Relaxed surfaces of YAu2 (I4/mmm)

Miller indices refer to the conventional cell with roughly a = 3.7 Å, c = 9.0 Å. A slab's termination, or an adsorbate's site, needn't be the most stable one. Unless it was free, the lattice is the bulk crystal's, which may come from another functional.

A (110) slab with O added as an adsorbate (6 Au, 1 O and 3 Y atoms), relaxed in RPBE with the first 6 atoms held:
10
Lattice="5.3044 0 0 -2.596 4.6257 0 0 0 20.6603" pbc="T T F"
Y 0 0 6.414
Au 2.643 1.558 6.452
Au 0.066 3.067 6.452
Au 4.034 0.744 9.08
Y 1.354 2.313 9.08
Au -1.326 3.882 9.08
Au 0.138 3.106 11.605
Au 2.49 1.474 11.659
Y 5.236 0.027 12.092
O 4.278 1.44 13.121

A (110) slab with O added as an adsorbate (6 Au, 1 O and 3 Y atoms), relaxed in RPBE with the first 6 atoms held:
10
Lattice="5.3044 0 0 -2.596 4.6257 0 0 0 20.6603" pbc="T T F"
Y 0 0 6.414
Au 2.643 1.558 6.452
Au 0.066 3.067 6.452
Au 4.034 0.744 9.08
Y 1.354 2.313 9.08
Au -1.326 3.882 9.08
Au 2.6 1.22 11.607
Au -0.208 2.864 11.607
Y 2.572 4.394 11.973
O 0.738 1.26 13.035

A (110) slab (6 Au and 3 Y atoms), relaxed in RPBE with the first 6 atoms held:
9
Lattice="5.3044 0 0 -2.596 4.6257 0 0 0 20.6603" pbc="T T F"
Y 0 0 6.414
Au 2.643 1.558 6.452
Au 0.066 3.067 6.452
Au 4.034 0.744 9.08
Y 1.354 2.313 9.08
Au -1.326 3.882 9.08
Au 2.645 1.555 11.708
Au 0.062 3.067 11.708
Y 2.708 4.624 11.754

A (110) slab with CO added as an adsorbate (6 Au, 1 C, 1 O and 3 Y atoms), relaxed in RPBE with the first 6 atoms held:
11
Lattice="5.3044 0 0 -2.596 4.6257 0 0 0 20.6603" pbc="T T F"
Y 0 0 6.414
Au 2.643 1.558 6.452
Au 0.066 3.067 6.452
Au 4.034 0.744 9.08
Y 1.354 2.313 9.08
Au -1.326 3.882 9.08
Au 2.663 1.547 11.698
Au 0.083 3.057 11.712
Y -2.576 4.614 11.811
C -2.304 4.455 14.368
O -2.155 4.368 15.502

A (110) slab with CO added as an adsorbate (6 Au, 1 C, 1 O and 3 Y atoms), relaxed in RPBE with the first 6 atoms held:
11
Lattice="5.3044 0 0 -2.596 4.6257 0 0 0 20.6603" pbc="T T F"
Y 0 0 6.414
Au 2.643 1.558 6.452
Au 0.066 3.067 6.452
Au 4.034 0.744 9.08
Y 1.354 2.313 9.08
Au -1.326 3.882 9.08
Au 2.62 1.603 11.609
Au 0.197 3.313 11.603
Y -2.483 4.623 12.171
C -1.22 2.547 13.152
O -0.775 1.623 13.845
